Relaxed structures: GaN/In0.0625Ga0.9375N on In0.0625Ga0.9375N(10−10)

Each layer is strained to the substrate's lattice, and an alloy is one quasirandom cell.

Bulk GaN, strained in its (10-10) plane (GaN), relaxed in r2SCAN+rVV10:
{"group": "Cmc2_1", "cell": {"a": 3.204, "b": 5.487, "c": 5.214}, "sites": [["Ga", "4a", 0, 0.333, 0.2505], ["N", "4a", 0, 0.3322, 0.8745]]}

Bulk In0.0625Ga0.9375N, strained in its (10-10) plane (In0.0625Ga0.9375N), relaxed in r2SCAN+rVV10:
{"group": "Cm", "cell": {"a": 11.103, "b": 6.408, "c": 10.428, "beta": 90.0}, "sites": [["Ga", "2a", 0.1657, 0.5, 0.1237], ["Ga", "2a", 0.1667, 0, 0.6245], ["Ga", "2a", 0.1674, 0.5, 0.6248], ["Ga", "2a", 0.3333, 0.5, 0.3735], ["Ga", "2a", 0.3333, 0.5, 0.8749], ["Ga", "2a", 0.3349, 0, 0.8712], ["Ga", "2a", 0.3349, 0, 0.3784], ["Ga", "4b", 0.0825, 0.2524, 0.3784], ["Ga", "4b", 0.0825, 0.2524, 0.8712], ["Ga", "4b", 0.4163, 0.2512, 0.6248], ["Ga", "4b", 0.4172, 0.2485, 0.1237], ["In", "2a", 0.1667, 0, 0.126], ["N", "2a", 0.1663, 0.5, 0.3127], ["N", "2a", 0.1667, 0, 0.329], ["N", "2a", 0.1667, 0, 0.8133], ["N", "2a", 0.1678, 0.5, 0.8114], ["N", "2a", 0.3333, 0.5, 0.0636], ["N", "2a", 0.3333, 0.5, 0.5614], ["N", "2a", 0.3342, 0, 0.5654], ["N", "2a", 0.3432, 0, 0.0569], ["N", "4b", 0.0784, 0.2648, 0.0569], ["N", "4b", 0.0829, 0.2513, 0.5654], ["N", "4b", 0.4161, 0.2517, 0.8114], ["N", "4b", 0.4169, 0.2494, 0.3127]]}

A superlattice of the two layers (62 Ga, 2 In and 64 N atoms), relaxed in r2SCAN:
128
Lattice="10.428 0 0 0 6.408 0 0 0 22.0776" pbc="T T T"
N 0.651 1.589 0.941
Ga 3.906 1.601 0.902
N 5.866 1.601 0.905
Ga 9.12 1.598 0.908
N 0.651 4.819 0.941
Ga 3.906 4.807 0.902
N 5.866 4.807 0.905
Ga 9.12 4.81 0.908
Ga 1.302 0 1.846
N 3.261 0 1.816
Ga 6.511 0 1.817
N 8.47 0 1.818
Ga 1.297 3.204 1.825
N 3.259 3.204 1.812
Ga 6.513 3.204 1.813
N 8.475 3.204 1.811
N 0.649 0 3.671
Ga 3.908 0 3.655
N 5.867 0 3.657
Ga 9.118 0 3.656
N 0.652 3.204 3.661
Ga 3.906 3.204 3.652
N 5.867 3.204 3.653
Ga 9.119 3.204 3.653
Ga 1.298 1.601 4.566
N 3.26 1.602 4.562
Ga 6.513 1.602 4.565
N 8.472 1.603 4.561
Ga 1.298 4.807 4.566
N 3.26 4.806 4.562
Ga 6.513 4.806 4.565
N 8.472 4.805 4.561
N 0.651 1.598 6.397
Ga 3.907 1.6 6.402
N 5.867 1.601 6.404
Ga 9.119 1.602 6.4
N 0.651 4.81 6.397
Ga 3.907 4.808 6.402
N 5.867 4.807 6.404
Ga 9.119 4.806 6.4
Ga 1.297 0 7.31
N 3.259 0 7.315
Ga 6.513 0 7.317
N 8.474 0 7.312
Ga 1.3 3.204 7.285
N 3.261 3.204 7.308
Ga 6.511 3.204 7.312
N 8.47 3.204 7.305
N 0.649 3.204 9.1
Ga 3.905 3.204 9.149
Ga 9.12 3.204 9.14
N 0.655 0 9.15
Ga 3.902 0 9.157
N 5.863 0 9.158
Ga 9.12 0 9.152
N 5.863 3.204 9.152
Ga 1.294 1.625 10.029
Ga 1.294 4.782 10.029
N 3.261 1.605 10.072
Ga 6.513 1.604 10.062
N 8.467 1.604 10.053
N 3.261 4.803 10.072
Ga 6.513 4.804 10.062
N 8.467 4.804 10.053
N 0.597 1.711 11.823
N 0.597 4.697 11.823
Ga 3.947 1.617 11.906
N 5.898 1.611 11.91
Ga 9.088 1.621 11.898
Ga 3.947 4.791 11.906
N 5.898 4.797 11.91
Ga 9.088 4.787 11.898
In 1.307 0 12.805
N 3.426 0 12.834
Ga 6.517 0 12.834
N 8.488 0 12.83
Ga 1.294 3.204 12.815
N 3.264 3.204 12.832
Ga 6.517 3.204 12.847
N 8.462 3.204 12.848
Ga 3.946 0 14.699
N 5.897 0 14.691
Ga 9.092 0 14.698
N 0.666 3.204 14.677
Ga 3.897 3.204 14.683
N 5.856 3.204 14.685
Ga 9.126 3.204 14.682
N 0.602 0 14.78
Ga 1.294 1.595 15.611
N 3.264 1.599 15.607
Ga 6.517 1.609 15.601
N 8.464 1.612 15.599
Ga 1.294 4.813 15.611
N 3.264 4.809 15.607
Ga 6.517 4.799 15.601
N 8.464 4.796 15.599
N 0.6 1.514 17.407
Ga 3.946 1.59 17.444
N 5.897 1.596 17.449
Ga 9.091 1.588 17.446
Ga 3.946 4.818 17.444
N 5.897 4.812 17.449
Ga 9.091 4.82 17.446
N 0.6 4.894 17.407
Ga 1.295 0 18.369
N 3.265 0 18.367
Ga 6.518 0 18.381
N 8.463 0 18.386
In 1.308 3.204 18.42
N 3.426 3.204 18.378
Ga 6.517 3.204 18.378
N 8.489 3.204 18.382
N 0.662 0 20.227
Ga 3.901 0 20.217
N 5.859 0 20.219
Ga 9.124 0 20.221
Ga 3.949 3.204 20.241
N 5.901 3.204 20.235
Ga 9.087 3.204 20.253
N 0.597 3.204 20.403
N 3.262 1.603 21.136
Ga 6.516 1.592 21.144
N 8.467 1.588 21.146
N 3.262 4.805 21.136
Ga 6.516 4.816 21.144
N 8.467 4.82 21.146
Ga 1.297 1.586 21.189
Ga 1.297 4.822 21.189
